Relaxed structures from a DFT study of the reaction H* + H* → H2(g) (recombinative desorption) at two neighbouring top atoms (Ga-H and Ga-H) on H-covered GaN(0001), strained by +3.0% in its plane

They can include metastable forms and reference structures, such as a clean host or a free molecule. Learned potentials proposed many of the starting structures, and made any amorphous part.

A slab (B3F9Ga48H18N48), relaxed in r2SCAN+rVV10 with the first 45 atoms held:
126
Lattice="11.3353 0 0 -5.6676 9.8166 0 0 0 25" pbc="T T F"
F 3.201 1.156 6
F 8.734 2.194 6
F -0.599 3.195 6
F -2.467 4.428 6
F 3.067 5.466 6
F 5.068 6.467 6
F 3.201 7.7 6
F -2.601 8.738 6
F -0.599 9.739 6
B 3.778 0 6.457
B -1.889 3.272 6.457
B 3.778 6.544 6.457
H 9.446 0 6.987
H 0.945 1.636 6.987
H 6.612 1.636 6.987
H 3.778 3.272 6.987
H 0.945 4.908 6.987
H 6.612 4.908 6.987
H -1.889 6.544 6.987
H -4.723 8.181 6.987
H 0.945 8.181 6.987
N 3.778 0 7.997
N 9.446 0 7.997
N 0.945 1.636 7.997
N 6.612 1.636 7.997
N -1.889 3.272 7.997
N 3.778 3.272 7.997
N 0.945 4.908 7.997
N 6.612 4.908 7.997
N -1.889 6.544 7.997
N 3.778 6.544 7.997
N -4.723 8.181 7.997
N 0.945 8.181 7.997
Ga 1.889 0 8.622
Ga 7.557 0 8.622
Ga -0.945 1.636 8.622
Ga 4.723 1.636 8.622
Ga 1.889 3.272 8.622
Ga 7.557 3.272 8.622
Ga -0.945 4.908 8.622
Ga 4.723 4.908 8.622
Ga -3.778 6.544 8.622
Ga 1.889 6.544 8.622
Ga -0.945 8.181 8.622
Ga 4.723 8.181 8.622
N 1.884 0 10.568
N 7.557 0 10.554
N -0.942 1.632 10.568
N 4.725 1.641 10.568
N 1.889 3.272 10.554
N 7.552 3.272 10.568
N -0.942 4.913 10.568
N 4.726 4.904 10.568
N -3.778 6.544 10.554
N 1.884 6.544 10.568
N -0.942 8.176 10.568
N 4.725 8.185 10.568
Ga 3.779 0 11.176
Ga 9.446 0 11.18
Ga 0.945 1.636 11.18
Ga 6.612 1.636 11.18
Ga -1.889 3.272 11.177
Ga 3.778 3.272 11.18
Ga 0.944 4.908 11.18
Ga 6.612 4.908 11.18
Ga -1.889 6.545 11.18
Ga 3.778 6.544 11.177
Ga -4.723 8.18 11.18
Ga 0.945 8.181 11.18
N 3.778 0 13.142
N 9.442 0 13.117
N 0.947 1.639 13.117
N 6.614 1.633 13.117
N -1.889 3.272 13.142
N 3.775 3.272 13.117
N 0.946 4.905 13.117
N 6.614 4.911 13.117
N -1.893 6.545 13.117
N 3.779 6.545 13.142
N -4.721 8.177 13.117
N 0.946 8.184 13.117
Ga 1.859 0 13.725
Ga -0.929 1.61 13.725
Ga 4.738 1.662 13.725
Ga 7.526 3.272 13.725
Ga -0.93 4.935 13.725
Ga 4.738 4.882 13.725
Ga 1.859 6.544 13.725
Ga -0.93 8.154 13.725
Ga 4.738 8.207 13.725
Ga 7.557 0 13.772
Ga 1.889 3.272 13.772
Ga -3.779 6.544 13.772
N 1.88 0 15.682
N 7.557 0 15.683
N -0.94 1.628 15.682
N 4.728 1.644 15.682
N 1.889 3.272 15.684
N 7.547 3.272 15.682
N -0.94 4.917 15.682
N 4.728 4.9 15.682
N -3.779 6.544 15.683
N 1.879 6.544 15.682
N -0.94 8.172 15.682
N 4.728 8.189 15.682
Ga 3.778 0 15.919
Ga -1.889 3.272 15.918
Ga 3.778 6.545 15.918
Ga 9.419 0 16.403
Ga 6.625 1.613 16.403
Ga 0.958 1.66 16.403
Ga 3.751 3.272 16.403
Ga 0.958 4.885 16.403
Ga 6.626 4.932 16.403
Ga -1.916 6.544 16.403
Ga -4.709 8.157 16.403
Ga 0.958 8.204 16.403
H 9.459 0 17.95
H 6.606 1.647 17.95
H 0.938 4.92 17.95
H 6.606 4.897 17.95
H 0.938 8.169 17.95
H 0.938 1.625 17.95
H 3.792 3.272 17.95
H -1.876 6.544 17.95
H -4.73 8.192 17.95

A slab (B3F9Ga48H16N48), relaxed in r2SCAN+rVV10 with the first 45 atoms held:
124
Lattice="11.3353 0 0 -5.6676 9.8166 0 0 0 25" pbc="T T F"
F 3.201 1.156 6
F 8.734 2.194 6
F -0.599 3.195 6
F -2.467 4.428 6
F 3.067 5.466 6
F 5.068 6.467 6
F 3.201 7.7 6
F -2.601 8.738 6
F -0.599 9.739 6
B 3.778 0 6.457
B -1.889 3.272 6.457
B 3.778 6.544 6.457
H 9.446 0 6.987
H 0.945 1.636 6.987
H 6.612 1.636 6.987
H 3.778 3.272 6.987
H 0.945 4.908 6.987
H 6.612 4.908 6.987
H -1.889 6.544 6.987
H -4.723 8.181 6.987
H 0.945 8.181 6.987
N 3.778 0 7.997
N 9.446 0 7.997
N 0.945 1.636 7.997
N 6.612 1.636 7.997
N -1.889 3.272 7.997
N 3.778 3.272 7.997
N 0.945 4.908 7.997
N 6.612 4.908 7.997
N -1.889 6.544 7.997
N 3.778 6.544 7.997
N -4.723 8.181 7.997
N 0.945 8.181 7.997
Ga 1.889 0 8.622
Ga 7.557 0 8.622
Ga -0.945 1.636 8.622
Ga 4.723 1.636 8.622
Ga 1.889 3.272 8.622
Ga 7.557 3.272 8.622
Ga -0.945 4.908 8.622
Ga 4.723 4.908 8.622
Ga -3.778 6.544 8.622
Ga 1.889 6.544 8.622
Ga -0.945 8.181 8.622
Ga 4.723 8.181 8.622
N 1.883 -0.001 10.568
N 7.557 0 10.555
N -0.942 1.631 10.568
N 4.726 1.641 10.568
N 1.889 3.272 10.556
N 7.552 3.272 10.568
N -0.944 4.913 10.567
N 4.726 4.904 10.568
N -3.779 6.544 10.555
N 1.884 6.546 10.567
N -0.941 8.175 10.567
N 4.725 8.185 10.568
Ga 9.446 0 11.181
Ga 0.944 1.635 11.181
Ga 6.614 1.636 11.18
Ga -1.889 3.272 11.178
Ga 3.78 3.273 11.181
Ga 0.942 4.912 11.175
Ga 6.613 4.908 11.181
Ga -1.89 6.545 11.18
Ga 3.778 6.544 11.177
Ga 0.945 8.181 11.18
Ga 6.611 8.179 11.18
Ga -1.889 9.816 11.175
N 0.947 1.637 13.121
N 6.618 1.633 13.117
N -1.887 3.272 13.145
N 3.777 3.271 13.121
N 0.942 4.913 13.111
N 6.615 4.91 13.119
N -1.895 6.546 13.118
N 3.778 6.543 13.145
N 0.946 8.186 13.118
N 6.612 8.174 13.117
N -1.888 9.815 13.141
N 3.776 9.815 13.119
Ga 10.405 1.609 13.73
Ga 4.741 1.657 13.723
Ga 7.528 3.272 13.728
Ga -0.931 4.937 13.725
Ga 4.74 4.882 13.731
Ga 1.858 6.547 13.726
Ga -0.929 8.154 13.727
Ga 4.738 8.205 13.728
Ga -3.806 9.811 13.723
Ga 7.558 0 13.775
Ga 1.884 3.282 13.758
Ga -3.779 6.543 13.775
N 4.741 1.628 15.686
N 10.387 1.624 15.698
N 1.874 3.299 15.676
N 7.549 3.272 15.685
N -0.944 4.921 15.683
N 4.736 4.905 15.697
N 7.557 6.541 15.687
N 1.878 6.55 15.683
N -0.936 8.165 15.685
N 4.727 8.187 15.685
N -3.78 9.797 15.686
N 1.892 9.815 15.687
Ga -1.888 3.275 15.924
Ga 3.775 6.544 15.925
Ga -1.883 9.806 15.931
Ga 6.637 1.612 16.407
Ga 0.978 1.66 16.403
Ga 3.741 3.254 16.405
Ga 0.948 4.903 16.406
Ga 6.633 4.929 16.41
Ga -1.918 6.545 16.405
Ga 6.621 8.147 16.407
Ga 0.959 8.205 16.405
Ga 3.75 9.809 16.41
H 6.622 1.648 17.955
H 0.921 4.949 17.953
H 6.626 4.895 17.959
H -1.88 6.545 17.953
H 0.939 8.173 17.953
H 6.597 8.177 17.955
H 3.783 9.799 17.959

A slab (B3F9Ga48H16N48), relaxed in r2SCAN+rVV10 with the first 45 atoms held:
124
Lattice="11.3353 0 0 -5.6676 9.8166 0 0 0 25" pbc="T T F"
F 3.201 1.156 6
F 8.734 2.194 6
F -0.599 3.195 6
F -2.467 4.428 6
F 3.067 5.466 6
F 5.068 6.467 6
F 3.201 7.7 6
F -2.601 8.738 6
F -0.599 9.739 6
B 3.778 0 6.457
B -1.889 3.272 6.457
B 3.778 6.544 6.457
H 9.446 0 6.987
H 0.945 1.636 6.987
H 6.612 1.636 6.987
H 3.778 3.272 6.987
H 0.945 4.908 6.987
H 6.612 4.908 6.987
H -1.889 6.544 6.987
H -4.723 8.181 6.987
H 0.945 8.181 6.987
N 3.778 0 7.997
N 9.446 0 7.997
N 0.945 1.636 7.997
N 6.612 1.636 7.997
N -1.889 3.272 7.997
N 3.778 3.272 7.997
N 0.945 4.908 7.997
N 6.612 4.908 7.997
N -1.889 6.544 7.997
N 3.778 6.544 7.997
N -4.723 8.181 7.997
N 0.945 8.181 7.997
Ga 1.889 0 8.622
Ga 7.557 0 8.622
Ga -0.945 1.636 8.622
Ga 4.723 1.636 8.622
Ga 1.889 3.272 8.622
Ga 7.557 3.272 8.622
Ga -0.945 4.908 8.622
Ga 4.723 4.908 8.622
Ga -3.778 6.544 8.622
Ga 1.889 6.544 8.622
Ga -0.945 8.181 8.622
Ga 4.723 8.181 8.622
N 1.882 0 10.567
N 7.557 0.001 10.553
N -0.941 1.631 10.566
N 4.725 1.642 10.572
N 1.889 3.271 10.561
N 7.554 3.272 10.567
N -0.944 4.914 10.564
N 4.725 4.903 10.573
N -3.777 6.544 10.553
N 1.883 6.546 10.566
N -0.942 8.175 10.566
N 4.725 8.186 10.565
Ga 9.447 0.002 11.183
Ga 0.94 1.631 11.189
Ga 6.618 1.636 11.176
Ga -1.885 3.271 11.182
Ga 3.776 3.271 11.186
Ga 0.939 4.912 11.174
Ga 6.62 4.909 11.174
Ga -1.889 6.544 11.181
Ga 3.776 6.55 11.17
Ga -4.723 8.18 11.181
Ga 0.944 8.184 11.179
Ga -1.893 9.812 11.173
N 0.937 1.633 13.126
N 6.626 1.632 13.116
N -1.889 3.275 13.141
N 3.779 3.268 13.146
N 0.93 4.915 13.108
N 6.623 4.914 13.114
N -1.893 6.55 13.118
N 3.776 6.545 13.14
N 0.948 8.185 13.114
N 6.612 8.174 13.112
N -1.886 9.812 13.136
N 3.775 9.812 13.115
Ga 4.756 1.623 13.681
Ga 7.538 3.274 13.732
Ga -0.942 4.935 13.733
Ga 4.756 4.913 13.681
Ga 1.852 6.545 13.725
Ga -0.926 8.154 13.732
Ga 4.743 8.213 13.726
Ga 10.4 1.603 13.774
Ga 1.834 3.274 13.759
Ga -3.774 6.553 13.777
Ga -3.816 9.813 13.764
Ga 1.899 9.812 13.777
N 7.538 0.004 15.686
N 4.726 1.637 15.687
N 10.338 1.613 15.706
N 1.898 3.347 15.68
N 7.542 3.281 15.688
N -0.937 4.915 15.69
N 4.744 4.914 15.69
N 7.563 6.521 15.686
N 1.879 6.568 15.679
N -0.921 8.169 15.687
N 4.731 8.185 15.678
N -3.77 9.747 15.691
Ga -1.879 3.26 15.944
Ga 3.747 3.277 15.931
Ga 3.767 6.568 15.915
Ga -1.911 9.786 15.942
Ga 9.417 0.008 16.413
Ga 6.656 1.621 16.405
Ga 0.957 4.917 16.413
Ga 6.66 4.928 16.414
Ga -1.909 6.543 16.404
Ga -4.7 8.148 16.411
Ga 0.959 8.214 16.412
Ga 0.973 1.634 16.832
H 6.57 1.666 17.951
H 6.575 4.881 17.96
H 0.952 4.999 17.958
H -1.879 6.551 17.953
H 6.571 8.099 17.957
H 0.943 8.173 17.959
H 3.73 9.732 17.958
